Relaxed structures from a DFT study of these cases:
- tricarbonyl(trimethylenemethane)ruthenium adsorbed on a disordered RuO2 layer on Ru(0001), with 3.8 OH per nm² (a model of ruthenium's native oxide)
- the reaction O-H* + Ru(tmm)(CO)3 → O-Ru(CO)3(tmm·H)* (Ru(tmm)(CO)3 = tricarbonyl(trimethylenemethane)ruthenium) on a disordered RuO2 layer on Ru(0001), with 3.8 OH per nm² (a model of ruthenium's native oxide)
- the reaction Ru(tmm)(CO)3 → Ru(tmm)(CO)2* + CO* (and then CO leaves to the gas; Ru(tmm)(CO)3 = tricarbonyl(trimethylenemethane)ruthenium) on a disordered RuO2 layer on Ru(0001), with 3.8 OH per nm² (a model of ruthenium's native oxide)
- the reaction Ru(tmm)(CO)3 → C7H5O3Ru* + H* (by C-H scission; Ru(tmm)(CO)3 = tricarbonyl(trimethylenemethane)ruthenium) on a disordered RuO2 layer on Ru(0001), with 3.8 OH per nm² (a model of ruthenium's native oxide)
- the reaction Ru(tmm)(CO)3 → Ru(tmm)(CO)2* + CO (Ru(tmm)(CO)3 = tricarbonyl(trimethylenemethane)ruthenium) on a disordered RuO2 layer on Ru(0001), with 3.8 OH per nm² (a model of ruthenium's native oxide)
- the reaction Ru(tmm)(CO)3 → Ru(CO)3* + tmm* (Ru(tmm)(CO)3 = tricarbonyl(trimethylenemethane)ruthenium) on a disordered RuO2 layer on Ru(0001), with 3.8 OH per nm² (a model of ruthenium's native oxide)

They can include metastable forms and reference structures, such as a clean host or a free molecule. Learned potentials proposed many of the starting structures, and made any amorphous part.

A slab (C7H12O38Ru92, net moment 4.5 μB), relaxed in r2SCAN+rVV10 with the first 25 atoms held:
149
Lattice="13.485 0 0 -6.7425 11.6784 0 0 0 30" pbc="T T F"
Ru 1.348 0.779 6
Ru 4.045 0.779 6
Ru 6.742 0.779 6
Ru 9.44 0.779 6
Ru 12.136 0.779 6
Ru 0 3.114 6
Ru 2.697 3.114 6
Ru 5.394 3.114 6
Ru 8.091 3.114 6
Ru 10.788 3.114 6
Ru -1.348 5.45 6
Ru 1.348 5.45 6
Ru 4.045 5.45 6
Ru 6.742 5.45 6
Ru 9.44 5.45 6
Ru -2.697 7.786 6
Ru 0 7.786 6
Ru 2.697 7.786 6
Ru 5.394 7.786 6
Ru 8.091 7.786 6
Ru -4.045 10.121 6
Ru -1.348 10.121 6
Ru 1.348 10.121 6
Ru 4.045 10.121 6
Ru 6.742 10.121 6
Ru 5.382 1.563 8.026
Ru 1.335 3.902 8.03
Ru 4.031 3.903 8.037
Ru 9.434 3.88 8.013
Ru -2.678 6.222 8.022
Ru -0.019 6.244 8.037
Ru -4.042 8.544 8.041
Ru -1.346 8.563 8.044
Ru 6.744 8.558 8.016
Ru -5.377 10.917 8.032
Ru -2.703 10.893 8.027
Ru 0.003 1.541 8.07
Ru 8.102 1.548 8.061
Ru 10.784 1.543 8.076
Ru 2.664 1.567 8.069
Ru -1.359 3.898 8.061
Ru 6.745 3.881 8.057
Ru 2.727 6.242 8.058
Ru 5.411 6.208 8.074
Ru 8.074 6.236 8.055
Ru 1.358 8.573 8.053
Ru 4.069 8.589 8.073
Ru 0.007 10.892 8.059
Ru 2.717 10.887 8.097
Ru 5.393 10.913 8.07
Ru 9.443 5.418 10.036
Ru 1.344 5.531 10.039
Ru 6.682 0.757 10.095
Ru 4.03 0.865 10.091
Ru 5.391 3.09 10.095
Ru 8.095 3.056 10.104
Ru 10.741 3.092 10.059
Ru -0.034 3.189 10.082
Ru 2.594 3.167 10.136
Ru 6.774 5.351 10.145
Ru -2.691 7.732 10.08
Ru 5.431 7.695 10.14
Ru -0.013 7.806 10.128
Ru 2.775 7.804 10.124
Ru 8.171 7.777 10.126
Ru -3.975 10.061 10.098
Ru -1.301 10.138 10.12
Ru 6.828 10.246 10.06
Ru 1.308 0.832 10.215
Ru 9.433 0.841 10.202
Ru 12.163 0.811 10.186
Ru -1.304 5.443 10.182
Ru 4.099 5.455 10.158
Ru 1.25 10.039 10.173
Ru 4.258 10.047 10.291
O 2.617 10.771 11.414
O -0.581 4.277 11.797
O -2.81 9.846 11.824
O 8.869 2.179 11.938
O 6.561 0.576 12.004
O 3.984 1.31 11.964
O 9.523 5.092 11.951
O 1.196 6.096 12.023
O 5.735 7.365 12.034
O 2.233 3.469 12.113
O 8.465 7.622 12.128
O 2.946 8.008 12.115
O 1.291 1.014 12.249
O 11.9 1.099 12.213
Ru 6.858 8.914 12.231
O 5.109 9.925 12.223
Ru 4.109 3.271 12.317
O 6.898 4.747 12.286
Ru 6.837 2.483 12.437
O 4.137 5.299 12.391
Ru 6.529 11.349 12.384
Ru -3.921 11.511 12.353
Ru -3.013 7.998 12.622
Ru -2.132 5.482 12.729
Ru -0.283 7.498 12.679
Ru -0.887 10.418 12.691
Ru 1.708 9.444 12.793
O -5.391 10.256 12.919
Ru 0.88 4.549 13.174
O 10.998 3.665 13.334
Ru 8.263 5.821 13.265
Ru 2.664 6.446 13.268
Ru 5.802 5.951 13.465
O 5.308 2.718 13.55
O -1.458 8.705 13.564
Ru 12.08 2.088 13.824
Ru 9.308 2.758 13.768
O -0.531 5.84 13.811
O -3.388 6.509 13.834
O 0.59 10.639 13.787
O -2.452 11.265 13.851
H 7.677 0.75 14.032
O 1.239 7.903 13.977
H 4.465 7.939 14.025
H 4.572 0.487 14.079
O 0.142 3.006 14.052
H 3.983 9.62 14.146
O 7.627 1.717 14.203
H 3.053 11.122 14.247
O 4.325 7.032 14.338
O 7.141 6.995 14.33
O 12.922 0.288 14.396
O 8.435 4.254 14.358
C 3.014 10.042 14.4
O 2.281 4.971 14.649
H 3.031 4.362 14.751
H 5.503 11.434 14.836
O 10.539 1.874 14.872
H 6.25 4.078 14.976
O 5.583 4.783 14.957
C 2.586 9.736 15.792
H 1.067 11.274 15.877
H 3.749 7.909 16.055
C -1.056 8.689 16.092
Ru 0.848 8.28 16.18
O -2.136 8.966 16.32
C 0.575 6.374 16.397
C 1.557 10.476 16.41
C 3.052 8.595 16.512
O 0.314 5.322 16.742
H 1.565 10.578 17.489
H 3.145 8.686 17.589
C 0.689 8.4 18.006
O 0.603 8.457 19.145

A slab (C7H12O38Ru92, net moment 3.8 μB), relaxed in r2SCAN+rVV10 with the first 25 atoms held:
149
Lattice="13.485 0 0 -6.7425 11.6784 0 0 0 30" pbc="T T F"
Ru 1.348 0.779 6
Ru 4.045 0.779 6
Ru 6.742 0.779 6
Ru 9.44 0.779 6
Ru 12.136 0.779 6
Ru 0 3.114 6
Ru 2.697 3.114 6
Ru 5.394 3.114 6
Ru 8.091 3.114 6
Ru 10.788 3.114 6
Ru -1.348 5.45 6
Ru 1.348 5.45 6
Ru 4.045 5.45 6
Ru 6.742 5.45 6
Ru 9.44 5.45 6
Ru -2.697 7.786 6
Ru 0 7.786 6
Ru 2.697 7.786 6
Ru 5.394 7.786 6
Ru 8.091 7.786 6
Ru -4.045 10.121 6
Ru -1.348 10.121 6
Ru 1.348 10.121 6
Ru 4.045 10.121 6
Ru 6.742 10.121 6
Ru 5.385 1.56 8.03
Ru 1.338 3.9 8.026
Ru 4.034 3.902 8.04
Ru 9.433 3.879 8.012
Ru -2.68 6.225 8.021
Ru -0.018 6.244 8.034
Ru -4.043 8.544 8.04
Ru -1.348 8.568 8.047
Ru 1.356 8.569 8.043
Ru 6.743 8.559 8.015
Ru -5.374 10.917 8.034
Ru -2.701 10.891 8.035
Ru 0.005 1.539 8.068
Ru 8.099 1.547 8.064
Ru 10.783 1.544 8.073
Ru 2.666 1.566 8.073
Ru -1.36 3.896 8.058
Ru 6.745 3.882 8.06
Ru 2.731 6.238 8.055
Ru 5.411 6.209 8.075
Ru 8.074 6.237 8.053
Ru 4.072 8.59 8.07
Ru 0.004 10.891 8.065
Ru 2.713 10.886 8.105
Ru 5.392 10.914 8.068
Ru 9.44 5.419 10.033
Ru 1.346 5.53 10.03
Ru 6.683 0.755 10.108
Ru 4.033 0.871 10.101
Ru 5.386 3.089 10.105
Ru 8.094 3.058 10.11
Ru 10.741 3.092 10.058
Ru -0.032 3.188 10.075
Ru 2.602 3.17 10.135
Ru 6.775 5.358 10.145
Ru -2.69 7.735 10.087
Ru 5.431 7.698 10.144
Ru -0.016 7.798 10.113
Ru 2.777 7.795 10.109
Ru 8.166 7.78 10.124
Ru -3.985 10.063 10.101
Ru -1.303 10.133 10.147
Ru 6.826 10.249 10.058
Ru 1.308 0.833 10.22
Ru 9.432 0.85 10.199
Ru 12.165 0.81 10.182
Ru -1.302 5.441 10.169
Ru 4.103 5.456 10.161
Ru 1.25 10.022 10.173
Ru 4.258 10.053 10.286
O 2.612 10.777 11.396
O -0.586 4.287 11.769
O -2.757 9.875 11.819
O 8.875 2.183 11.944
O 9.51 5.114 11.95
O 6.572 0.584 12.026
O 3.984 1.321 11.976
O 1.195 6.108 11.997
O 5.701 7.393 12.046
O 2.239 3.483 12.102
O 8.457 7.651 12.12
O 2.988 7.984 12.084
O 11.892 1.104 12.205
Ru 6.832 8.927 12.241
O 5.093 9.959 12.225
O 1.296 1.028 12.252
Ru 4.11 3.284 12.339
O 6.887 4.797 12.278
Ru -3.917 11.516 12.345
O 4.156 5.3 12.399
Ru 6.534 11.362 12.373
Ru 6.849 2.484 12.451
Ru -3.002 8.033 12.629
Ru -2.144 5.511 12.71
Ru -0.27 7.516 12.673
Ru 1.705 9.414 12.735
Ru -0.839 10.436 12.753
O -5.392 10.261 12.909
Ru 0.861 4.566 13.151
O 10.999 3.678 13.298
Ru 8.256 5.864 13.251
Ru 2.665 6.464 13.254
Ru 5.797 5.983 13.477
O 5.329 2.753 13.553
O -1.442 8.711 13.586
Ru 12.075 2.099 13.813
Ru 9.312 2.79 13.76
O -0.538 5.846 13.786
O -3.39 6.538 13.821
O 1.287 7.842 13.835
O 0.687 10.605 13.8
O -2.445 11.266 13.852
O 0.123 3.032 14.03
H 4.556 0.484 14.119
H 7.706 0.775 14.099
O 7.639 1.747 14.222
O 8.433 4.29 14.34
O 7.143 7.048 14.311
H 3.445 11.122 14.317
O 12.935 0.302 14.367
H 3.861 9.306 14.379
O 4.292 6.956 14.452
O 2.272 4.921 14.602
C 3.391 10.172 14.837
H 5.538 11.411 14.806
O 10.54 1.926 14.878
H 6.4 4.177 15.022
O 5.675 4.821 14.983
H 4.255 6.461 15.286
H 1.83 5.238 15.402
C 2.429 10.008 15.89
H 2.872 7.912 16.134
H 8.897 0.467 16.155
C 2.535 8.803 16.643
C 2.112 11.178 16.64
O 6.578 8.452 16.915
C 5.681 9.154 16.943
Ru 4.143 10.315 17.035
C 11.82 0.314 17.152
O 12.329 1.324 17.308
H 1.873 8.659 17.488
H 1.432 11.089 17.478
C 3.965 10.186 18.913
O 3.814 10.09 20.042

A slab (C7H12O38Ru92, net moment 3.7 μB), relaxed in r2SCAN+rVV10 with the first 25 atoms held:
149
Lattice="13.485 0 0 -6.7425 11.6784 0 0 0 30" pbc="T T F"
Ru 1.348 0.779 6
Ru 4.045 0.779 6
Ru 6.742 0.779 6
Ru 9.44 0.779 6
Ru 12.136 0.779 6
Ru 0 3.114 6
Ru 2.697 3.114 6
Ru 5.394 3.114 6
Ru 8.091 3.114 6
Ru 10.788 3.114 6
Ru -1.348 5.45 6
Ru 1.348 5.45 6
Ru 4.045 5.45 6
Ru 6.742 5.45 6
Ru 9.44 5.45 6
Ru -2.697 7.786 6
Ru 0 7.786 6
Ru 2.697 7.786 6
Ru 5.394 7.786 6
Ru 8.091 7.786 6
Ru -4.045 10.121 6
Ru -1.348 10.121 6
Ru 1.348 10.121 6
Ru 4.045 10.121 6
Ru 6.742 10.121 6
Ru 5.385 1.56 8.03
Ru 1.338 3.9 8.026
Ru 4.034 3.902 8.039
Ru 9.433 3.879 8.012
Ru -2.68 6.225 8.021
Ru -0.018 6.244 8.034
Ru -4.043 8.544 8.04
Ru -1.348 8.568 8.047
Ru 1.356 8.569 8.043
Ru 6.743 8.558 8.015
Ru -5.374 10.917 8.034
Ru -2.701 10.891 8.035
Ru 0.005 1.538 8.068
Ru 8.099 1.547 8.064
Ru 10.783 1.544 8.073
Ru 2.666 1.566 8.073
Ru -1.36 3.896 8.058
Ru 6.745 3.882 8.06
Ru 2.731 6.238 8.055
Ru 5.411 6.209 8.075
Ru 8.074 6.237 8.053
Ru 4.072 8.59 8.069
Ru 0.004 10.891 8.065
Ru 2.713 10.886 8.105
Ru 5.392 10.914 8.068
Ru 9.44 5.419 10.033
Ru 1.346 5.53 10.03
Ru 6.683 0.755 10.108
Ru 4.033 0.871 10.102
Ru 5.386 3.089 10.105
Ru 8.094 3.058 10.11
Ru 10.741 3.092 10.058
Ru -0.032 3.188 10.075
Ru 2.602 3.17 10.136
Ru 6.775 5.358 10.145
Ru -2.69 7.735 10.087
Ru 5.431 7.698 10.144
Ru -0.016 7.798 10.112
Ru 2.777 7.795 10.108
Ru 8.166 7.78 10.124
Ru -3.986 10.063 10.1
Ru -1.303 10.132 10.147
Ru 6.826 10.249 10.058
Ru 1.308 0.832 10.221
Ru 9.432 0.85 10.199
Ru 12.165 0.811 10.182
Ru -1.302 5.441 10.169
Ru 4.103 5.456 10.161
Ru 1.25 10.022 10.173
Ru 4.258 10.053 10.286
O 2.612 10.777 11.396
O -0.585 4.288 11.769
O -2.755 9.876 11.818
O 8.875 2.182 11.944
O 9.51 5.114 11.95
O 6.571 0.584 12.026
O 3.983 1.322 11.976
O 1.195 6.108 11.998
O 5.7 7.393 12.046
O 2.239 3.484 12.102
O 8.458 7.651 12.12
O 2.988 7.985 12.083
O 11.894 1.105 12.205
Ru 6.832 8.927 12.241
O 5.094 9.96 12.225
O 1.297 1.029 12.252
Ru 4.109 3.284 12.339
O 6.887 4.797 12.278
Ru -3.917 11.516 12.344
O 4.155 5.301 12.399
Ru 6.535 11.363 12.373
Ru 6.849 2.484 12.45
Ru -3.002 8.034 12.629
Ru -2.144 5.512 12.71
Ru -0.269 7.516 12.674
Ru 1.707 9.415 12.737
Ru -0.838 10.436 12.754
O -5.391 10.261 12.908
Ru 0.861 4.566 13.151
O 10.999 3.678 13.296
Ru 8.255 5.865 13.251
Ru 2.665 6.465 13.254
Ru 5.797 5.983 13.477
O 5.33 2.755 13.552
O -1.441 8.711 13.585
Ru 12.074 2.1 13.812
Ru 9.312 2.791 13.76
O -0.538 5.846 13.786
O -3.39 6.538 13.821
O 1.288 7.843 13.836
O 0.688 10.606 13.8
O -2.444 11.266 13.852
O 0.122 3.031 14.028
H 4.557 0.484 14.119
H 7.706 0.776 14.1
O 7.639 1.748 14.223
O 8.432 4.29 14.34
O 7.142 7.05 14.31
H 3.447 11.123 14.318
O 12.935 0.303 14.367
H 3.865 9.306 14.38
O 4.293 6.957 14.452
O 2.272 4.922 14.602
C 3.392 10.172 14.838
H 5.539 11.411 14.806
O 10.539 1.927 14.877
H 6.395 4.174 15.02
O 5.674 4.823 14.984
H 4.256 6.461 15.286
H 1.83 5.239 15.402
C 2.431 10.007 15.89
H 2.878 7.912 16.136
H 8.895 0.465 16.154
C 2.539 8.802 16.644
C 2.111 11.177 16.64
O 6.588 8.466 16.914
C 5.686 9.163 16.943
Ru 4.144 10.317 17.036
C 11.816 0.319 17.153
O 12.325 1.329 17.309
H 1.876 8.657 17.488
H 1.43 11.086 17.477
C 3.966 10.188 18.914
O 3.815 10.089 20.043

A slab (C7H12O38Ru92, net moment 3.4 μB), relaxed in r2SCAN+rVV10 with the first 25 atoms held:
149
Lattice="13.485 0 0 -6.7425 11.6784 0 0 0 30" pbc="T T F"
Ru 1.348 0.779 6
Ru 4.045 0.779 6
Ru 6.742 0.779 6
Ru 9.44 0.779 6
Ru 12.136 0.779 6
Ru 0 3.114 6
Ru 2.697 3.114 6
Ru 5.394 3.114 6
Ru 8.091 3.114 6
Ru 10.788 3.114 6
Ru -1.348 5.45 6
Ru 1.348 5.45 6
Ru 4.045 5.45 6
Ru 6.742 5.45 6
Ru 9.44 5.45 6
Ru -2.697 7.786 6
Ru 0 7.786 6
Ru 2.697 7.786 6
Ru 5.394 7.786 6
Ru 8.091 7.786 6
Ru -4.045 10.121 6
Ru -1.348 10.121 6
Ru 1.348 10.121 6
Ru 4.045 10.121 6
Ru 6.742 10.121 6
Ru 5.384 1.561 8.029
Ru 1.337 3.899 8.025
Ru 4.034 3.902 8.039
Ru 9.433 3.878 8.013
Ru -2.68 6.225 8.021
Ru -0.019 6.244 8.033
Ru -4.043 8.544 8.04
Ru -1.349 8.567 8.047
Ru 1.357 8.571 8.048
Ru 6.742 8.558 8.015
Ru -5.373 10.917 8.032
Ru -2.7 10.892 8.032
Ru 0.004 1.539 8.068
Ru 8.099 1.548 8.064
Ru 10.782 1.544 8.074
Ru 2.666 1.566 8.073
Ru -1.36 3.896 8.058
Ru 6.745 3.881 8.059
Ru 2.731 6.24 8.055
Ru 5.41 6.208 8.074
Ru 8.073 6.237 8.053
Ru 4.07 8.59 8.07
Ru 0.008 10.89 8.067
Ru 2.713 10.887 8.102
Ru 5.394 10.912 8.067
Ru 9.439 5.419 10.032
Ru 1.345 5.531 10.028
Ru 6.682 0.755 10.106
Ru 4.033 0.87 10.098
Ru 5.387 3.09 10.104
Ru 8.095 3.058 10.111
Ru 10.742 3.092 10.059
Ru -0.034 3.19 10.075
Ru 2.599 3.17 10.136
Ru 6.774 5.356 10.144
Ru -2.693 7.734 10.088
Ru 5.428 7.695 10.142
Ru -0.016 7.8 10.113
Ru 2.777 7.796 10.112
Ru 8.164 7.78 10.124
Ru -3.98 10.061 10.098
Ru -1.302 10.135 10.14
Ru 6.832 10.248 10.056
Ru 1.307 0.837 10.221
Ru 9.432 0.847 10.2
Ru 12.164 0.809 10.184
Ru -1.303 5.442 10.167
Ru 4.103 5.455 10.16
Ru 1.251 10.022 10.187
Ru 4.258 10.052 10.288
O 2.619 10.781 11.402
O -0.589 4.288 11.772
O -2.767 9.87 11.819
O 8.867 2.177 11.945
O 9.503 5.122 11.949
O 6.569 0.578 12.021
O 3.983 1.321 11.972
O 1.185 6.114 11.992
O 5.695 7.391 12.044
O 2.235 3.485 12.102
O 8.454 7.646 12.119
O 2.98 7.988 12.089
O 11.897 1.091 12.207
Ru 6.833 8.92 12.241
O 5.099 9.953 12.219
O 1.298 1.027 12.255
Ru 4.106 3.285 12.336
O 6.883 4.794 12.276
Ru -3.915 11.514 12.342
Ru 6.842 2.479 12.45
O 4.15 5.301 12.396
Ru 6.535 11.351 12.364
Ru -3.013 8.031 12.632
Ru -2.147 5.513 12.713
Ru -0.28 7.527 12.67
Ru -0.848 10.421 12.736
Ru 1.723 9.434 12.785
O -5.388 10.256 12.919
Ru 0.859 4.573 13.149
Ru 2.653 6.461 13.249
O 10.982 3.681 13.281
Ru 8.25 5.863 13.251
Ru 5.791 5.979 13.474
O 5.322 2.749 13.553
O -1.452 8.711 13.59
Ru 12.073 2.116 13.796
Ru 9.304 2.786 13.759
O -0.541 5.848 13.787
O -3.396 6.535 13.827
O 1.271 7.844 13.841
O 0.649 10.62 13.814
O -2.448 11.272 13.851
O 0.134 3.033 14.046
H 4.571 0.493 14.09
H 7.688 0.768 14.101
O 7.632 1.743 14.222
H 3.531 10.996 14.189
O 8.426 4.288 14.336
O 7.136 7.051 14.307
H 3.84 9.158 14.286
O 12.955 0.32 14.368
O 4.283 6.942 14.453
O 2.266 4.922 14.606
C 3.257 10.025 14.588
H 0.327 0.515 14.776
O 10.558 1.937 14.87
H 6.388 4.165 15.012
O 5.672 4.82 14.983
H 4.244 6.436 15.281
H 1.813 5.246 15.396
C 2.393 9.954 15.737
H 9.037 0.43 15.98
H 2.679 7.833 16.011
C 2.422 8.756 16.509
C 2.18 11.154 16.476
C 5.561 8.834 16.903
Ru 4.133 10.142 16.885
C 11.949 0.065 16.992
O 6.37 8.036 16.978
O 12.537 1.026 17.175
H 1.507 11.128 17.323
H 1.758 8.675 17.36
C 3.9 10.084 18.731
O 3.705 10.04 19.858

A slab (C7H12O38Ru92, net moment 3.8 μB), relaxed in r2SCAN+rVV10 with the first 25 atoms held:
149
Lattice="13.485 0 0 -6.7425 11.6784 0 0 0 30" pbc="T T F"
Ru 1.348 0.779 6
Ru 4.045 0.779 6
Ru 6.742 0.779 6
Ru 9.44 0.779 6
Ru 12.136 0.779 6
Ru 0 3.114 6
Ru 2.697 3.114 6
Ru 5.394 3.114 6
Ru 8.091 3.114 6
Ru 10.788 3.114 6
Ru -1.348 5.45 6
Ru 1.348 5.45 6
Ru 4.045 5.45 6
Ru 6.742 5.45 6
Ru 9.44 5.45 6
Ru -2.697 7.786 6
Ru 0 7.786 6
Ru 2.697 7.786 6
Ru 5.394 7.786 6
Ru 8.091 7.786 6
Ru -4.045 10.121 6
Ru -1.348 10.121 6
Ru 1.348 10.121 6
Ru 4.045 10.121 6
Ru 6.742 10.121 6
Ru 5.387 1.56 8.03
Ru 1.338 3.898 8.025
Ru 4.036 3.902 8.04
Ru 9.433 3.879 8.014
Ru -2.681 6.225 8.022
Ru -0.018 6.245 8.033
Ru -4.043 8.545 8.041
Ru -1.346 8.57 8.05
Ru 1.355 8.567 8.037
Ru 6.744 8.558 8.017
Ru -5.374 10.916 8.037
Ru -2.701 10.889 8.039
Ru 0.005 1.538 8.068
Ru 8.098 1.547 8.066
Ru 10.783 1.544 8.072
Ru 2.668 1.565 8.071
Ru -1.36 3.895 8.057
Ru 6.745 3.881 8.061
Ru 2.731 6.237 8.053
Ru 5.411 6.209 8.075
Ru 8.074 6.237 8.054
Ru 4.073 8.589 8.069
Ru -0.001 10.893 8.06
Ru 2.714 10.887 8.103
Ru 5.393 10.913 8.069
Ru 9.439 5.419 10.035
Ru 1.345 5.527 10.026
Ru 6.683 0.754 10.113
Ru 4.034 0.87 10.102
Ru 5.384 3.088 10.107
Ru 8.096 3.058 10.114
Ru 10.742 3.092 10.057
Ru -0.032 3.188 10.075
Ru 2.605 3.17 10.133
Ru 6.775 5.36 10.147
Ru -2.688 7.738 10.087
Ru 5.43 7.695 10.148
Ru -0.015 7.798 10.112
Ru 2.778 7.793 10.104
Ru 8.166 7.78 10.127
Ru 1.251 10.028 10.149
Ru -3.992 10.065 10.104
Ru 6.826 10.252 10.063
Ru 1.311 0.829 10.213
Ru 12.167 0.81 10.185
Ru 9.433 0.85 10.201
Ru -1.302 5.44 10.166
Ru 4.103 5.454 10.159
Ru -1.3 10.127 10.158
Ru 4.258 10.051 10.284
O 2.611 10.769 11.386
O -0.597 4.282 11.767
O -2.723 9.886 11.818
O 8.874 2.184 11.949
O 6.572 0.575 12.036
O 3.989 1.308 11.979
O 9.501 5.119 11.954
O 1.19 6.093 11.989
O 2.242 3.468 12.098
O 5.695 7.389 12.051
O 8.457 7.659 12.125
O 2.998 7.962 12.081
O 1.295 1.013 12.247
O 11.889 1.106 12.206
Ru 6.822 8.926 12.243
O 5.079 9.956 12.231
Ru 4.114 3.267 12.345
O 6.884 4.804 12.283
Ru -3.916 11.507 12.348
O 4.16 5.285 12.395
Ru 6.523 11.359 12.381
Ru 6.85 2.473 12.459
Ru -2.995 8.043 12.631
Ru -2.153 5.513 12.708
Ru -0.275 7.496 12.674
Ru 1.694 9.371 12.668
Ru -0.808 10.443 12.784
O -5.401 10.259 12.911
Ru 0.863 4.554 13.144
Ru 2.665 6.439 13.246
O 10.993 3.684 13.302
Ru 8.249 5.873 13.256
Ru 5.79 5.98 13.487
O 5.333 2.746 13.561
O -1.428 8.706 13.589
Ru 12.066 2.101 13.812
Ru 9.309 2.797 13.767
O -0.541 5.834 13.781
O -3.392 6.547 13.82
O 1.298 7.828 13.815
O 0.767 10.571 13.784
O -2.452 11.246 13.861
O 0.12 3.023 14.02
H 7.727 0.777 14.12
H 4.534 0.453 14.175
O 7.644 1.747 14.232
O 8.43 4.297 14.342
O 7.129 7.053 14.323
O 12.933 0.321 14.374
O 4.27 6.946 14.45
O 2.297 4.877 14.563
H 3.952 9.331 14.687
H 3.242 11.04 14.816
H 5.535 11.438 14.818
O 10.537 1.932 14.882
H 6.393 4.168 15.023
O 5.671 4.816 14.989
H 4.199 6.474 15.295
C 3.684 10.179 15.309
H 1.908 5.208 15.386
C 4.425 10.395 16.522
H 5.122 8.348 16.596
O -0.001 11.105 16.644
O 1.711 6.774 16.659
C 2.027 7.867 16.82
H 10.253 0.648 16.894
C 0.968 10.539 16.854
C 4.834 9.203 17.195
Ru 2.624 9.628 17.213
C 3.934 11.445 17.358
H 5.302 9.29 18.167
H 4.379 11.578 18.336
C 2.365 9.456 19.098
O 2.258 9.375 20.233

A slab (C7H12O38Ru92, net moment 3.8 μB), relaxed in r2SCAN+rVV10 with the first 25 atoms held:
149
Lattice="13.485 0 0 -6.7425 11.6784 0 0 0 30" pbc="T T F"
Ru 1.348 0.779 6
Ru 4.045 0.779 6
Ru 6.742 0.779 6
Ru 9.44 0.779 6
Ru 12.136 0.779 6
Ru 0 3.114 6
Ru 2.697 3.114 6
Ru 5.394 3.114 6
Ru 8.091 3.114 6
Ru 10.788 3.114 6
Ru -1.348 5.45 6
Ru 1.348 5.45 6
Ru 4.045 5.45 6
Ru 6.742 5.45 6
Ru 9.44 5.45 6
Ru -2.697 7.786 6
Ru 0 7.786 6
Ru 2.697 7.786 6
Ru 5.394 7.786 6
Ru 8.091 7.786 6
Ru -4.045 10.121 6
Ru -1.348 10.121 6
Ru 1.348 10.121 6
Ru 4.045 10.121 6
Ru 6.742 10.121 6
Ru 5.387 1.56 8.03
Ru 1.337 3.898 8.025
Ru 4.036 3.902 8.04
Ru 9.432 3.879 8.014
Ru -2.681 6.225 8.022
Ru -0.018 6.245 8.034
Ru -4.043 8.545 8.041
Ru -1.346 8.57 8.05
Ru 1.355 8.567 8.037
Ru 6.743 8.558 8.017
Ru -5.373 10.916 8.037
Ru -2.701 10.889 8.039
Ru 0.005 1.539 8.067
Ru 8.098 1.547 8.066
Ru 10.783 1.543 8.072
Ru 2.668 1.565 8.071
Ru -1.359 3.895 8.057
Ru 6.745 3.881 8.061
Ru 2.731 6.237 8.053
Ru 5.411 6.209 8.075
Ru 8.074 6.237 8.054
Ru 4.073 8.589 8.069
Ru -0.001 10.893 8.06
Ru 2.714 10.888 8.103
Ru 5.393 10.914 8.069
Ru 9.439 5.419 10.035
Ru 1.345 5.527 10.026
Ru 6.683 0.754 10.113
Ru 4.034 0.87 10.102
Ru 5.383 3.088 10.107
Ru 8.096 3.058 10.114
Ru 10.742 3.092 10.057
Ru -0.032 3.188 10.076
Ru 2.605 3.17 10.133
Ru 6.775 5.36 10.147
Ru -2.688 7.737 10.087
Ru 5.429 7.695 10.149
Ru -0.016 7.797 10.112
Ru 2.778 7.793 10.104
Ru 8.166 7.779 10.127
Ru 1.251 10.028 10.149
Ru -3.992 10.065 10.104
Ru 6.826 10.252 10.062
Ru 1.311 0.829 10.211
Ru 12.168 0.81 10.185
Ru 9.433 0.85 10.201
Ru -1.302 5.44 10.166
Ru 4.103 5.454 10.159
Ru -1.3 10.127 10.158
Ru 4.257 10.05 10.284
O 2.611 10.769 11.385
O -0.595 4.282 11.766
O -2.724 9.886 11.818
O 8.875 2.183 11.949
O 6.573 0.574 12.036
O 3.989 1.308 11.978
O 9.502 5.12 11.953
O 1.19 6.094 11.989
O 2.242 3.469 12.099
O 5.696 7.388 12.052
O 8.455 7.658 12.126
O 2.999 7.961 12.081
O 1.293 1.012 12.245
O 11.887 1.105 12.208
Ru 6.821 8.926 12.242
O 5.078 9.956 12.23
Ru 4.114 3.267 12.345
O 6.884 4.803 12.284
Ru -3.917 11.507 12.348
O 4.159 5.285 12.396
Ru 6.521 11.359 12.381
Ru 6.851 2.472 12.458
Ru -2.995 8.042 12.631
Ru -2.153 5.513 12.707
Ru -0.275 7.497 12.675
Ru 1.696 9.371 12.668
Ru -0.807 10.441 12.785
O -5.402 10.258 12.909
Ru 0.863 4.556 13.145
Ru 2.665 6.439 13.246
O 10.994 3.682 13.3
Ru 8.25 5.871 13.257
Ru 5.791 5.978 13.488
O 5.333 2.744 13.56
O -1.43 8.706 13.59
Ru 12.07 2.102 13.813
Ru 9.312 2.795 13.767
O -0.541 5.836 13.781
O -3.392 6.546 13.82
O 1.299 7.829 13.814
O 0.767 10.569 13.785
O -2.451 11.247 13.861
O 0.121 3.026 14.024
H 7.727 0.776 14.12
H 4.535 0.454 14.173
O 7.646 1.747 14.231
O 8.432 4.295 14.342
O 7.132 7.045 14.329
O 12.94 0.324 14.374
O 4.27 6.943 14.451
O 2.294 4.881 14.567
H 3.948 9.316 14.679
H 3.274 11.038 14.822
H 5.546 11.441 14.823
O 10.541 1.934 14.884
H 6.392 4.166 15.026
O 5.669 4.813 14.989
H 4.198 6.466 15.294
C 3.705 10.168 15.307
H 1.901 5.215 15.387
C 4.468 10.366 16.51
H 5.126 8.305 16.572
O 1.694 6.799 16.653
O 0.076 11.178 16.654
C 2.029 7.885 16.825
H 10.34 0.636 16.898
C 1.025 10.584 16.873
C 4.861 9.164 17.175
Ru 2.662 9.632 17.223
C 4.009 11.423 17.354
H 5.344 9.239 18.141
H 4.469 11.545 18.327
C 2.436 9.459 19.113
O 2.361 9.379 20.25
